Relaxed structures: BaInAlTe4

Films of BaInAlTe4 were cut with (100) or (101) faces. Each has the bulk's composition, and bare surfaces. Indices refer to the conventional cell of the ordered crystal (P4/nbm). The in-plane lattice was held at the bulk's, and all atoms relaxed.

The (100) surface of BaInAlTe4 (P4/nbm), 12.8 Å film, relaxed in HSE06:
21
Lattice="8.6903 0 0 0 7.0407 0 0 0 24.4827" pbc="T T F"
Te 7.184 1.618 6.404
Te 1.507 5.423 6.404
Al 0 0 7.818
In 0 3.52 7.806
Ba 4.345 0 8.032
Te 1.468 1.639 9.316
Te 7.223 5.402 9.316
Te 5.827 1.64 10.788
Te 2.864 5.401 10.788
Ba 0 0 12.241
Al 4.345 0 12.241
In 4.345 3.52 12.241
Te 2.864 1.64 13.694
Te 5.827 5.401 13.694
Te 7.223 1.639 15.166
Te 1.468 5.402 15.166
Ba 4.345 0 16.451
Al 0 0 16.664
In 0 3.52 16.677
Te 1.507 1.618 18.079
Te 7.184 5.423 18.079

The (100) surface of BaInAlTe4 (P4/nbm), 12.8 Å film, relaxed in PBEsol:
21
Lattice="8.512 0 0 0 6.9543 0 0 0 24.4827" pbc="T T F"
Te 7.028 1.599 6.499
Te 1.484 5.355 6.499
In 0 3.477 7.941
Al 0 0 7.958
Ba 4.256 0 8.07
Te 1.495 1.629 9.455
Te 7.017 5.325 9.455
Te 5.745 1.626 10.763
Te 2.767 5.328 10.763
Ba 0 0 12.241
Al 4.256 0 12.241
In 4.256 3.477 12.241
Te 2.767 1.626 13.72
Te 5.745 5.328 13.72
Te 7.017 1.629 15.028
Te 1.495 5.325 15.028
Ba 4.256 0 16.413
Al 0 0 16.525
In 0 3.477 16.541
Te 1.484 1.599 17.984
Te 7.028 5.355 17.984

The (100) surface of BaInAlTe4 (P4/nbm), 12.8 Å film, relaxed in r2SCAN:
21
Lattice="8.7088 0 0 0 7.0559 0 0 0 24.4827" pbc="T T F"
Te 7.199 1.619 6.391
Te 1.509 5.437 6.391
Al 0 0 7.815
In 0 3.528 7.797
Ba 4.354 0 8.018
Te 1.473 1.65 9.314
Te 7.236 5.406 9.314
Te 5.84 1.648 10.783
Te 2.868 5.408 10.783
Ba 0 0 12.241
Al 4.354 0 12.241
In 4.354 3.528 12.241
Te 2.868 1.648 13.699
Te 5.84 5.408 13.699
Te 7.236 1.65 15.168
Te 1.473 5.406 15.168
Ba 4.354 0 16.465
Al 0 0 16.667
In 0 3.528 16.686
Te 1.509 1.619 18.092
Te 7.199 5.437 18.092

The (101) surface of BaInAlTe4 (P4/nbm), 8.1 Å film, relaxed in HSE06:
21
Lattice="8.6903 0 0 0 11.1844 0 0 0 19.3799" pbc="T T F"
Te 5.586 0.255 5.968
Te 1.408 5.474 6.485
Ba 4.161 3.251 7.103
Te 1.318 1.101 7.272
In 4.83 9.308 7.288
Al 0.354 3.454 7.406
Te 5.795 6.672 7.498
Te 7.134 3.471 9.172
Te 2.895 8.921 9.273
In 8.601 1.116 9.69
Ba 0.051 6.708 9.69
Al 4.312 6.708 9.69
Te 2.895 4.496 10.107
Te 7.134 9.945 10.208
Te 5.795 6.745 11.881
Al 0.354 9.962 11.974
Te 1.318 1.131 12.108
In 4.83 4.109 12.092
Ba 4.161 10.165 12.276
Te 1.408 7.942 12.895
Te 5.586 1.977 13.412

The (101) surface of BaInAlTe4 (P4/nbm), 8.1 Å film, relaxed in PBEsol:
21
Lattice="8.512 0 0 0 10.9916 0 0 0 19.3799" pbc="T T F"
Te 5.627 0.333 6.113
Te 1.403 5.487 6.567
Ba 4.096 3.25 7.123
Te 1.325 1.08 7.29
In 4.745 9.208 7.375
Al 0.371 3.442 7.489
Te 5.651 6.539 7.52
Te 6.923 3.455 9.229
Te 2.735 8.834 9.289
In 8.393 1.097 9.69
Ba 0.011 6.593 9.69
Al 4.129 6.593 9.69
Te 2.735 4.351 10.091
Te 6.923 9.731 10.151
Te 5.651 6.646 11.86
Al 0.371 9.743 11.891
In 4.745 3.977 12.005
Te 1.325 1.114 12.09
Ba 4.096 9.935 12.257
Te 1.403 7.698 12.813
Te 5.627 1.86 13.267

The (101) surface of BaInAlTe4 (P4/nbm), 8.1 Å film, relaxed in r2SCAN:
21
Lattice="8.7088 0 0 0 11.2083 0 0 0 19.3799" pbc="T T F"
Te 5.652 0.269 6.025
Te 1.385 5.478 6.465
Ba 4.172 3.272 7.1
Te 1.335 1.101 7.27
In 4.847 9.335 7.302
Al 0.34 3.451 7.391
Te 5.799 6.684 7.492
Te 7.148 3.475 9.18
Te 2.885 8.94 9.265
In 8.622 1.118 9.69
Ba 0.04 6.723 9.69
Al 4.308 6.723 9.69
Te 2.885 4.505 10.115
Te 7.148 9.971 10.2
Te 5.799 6.761 11.888
Al 0.34 9.995 11.989
Te 1.335 1.136 12.11
In 4.847 4.111 12.078
Ba 4.172 10.173 12.28
Te 1.385 7.967 12.915
Te 5.652 1.967 13.355
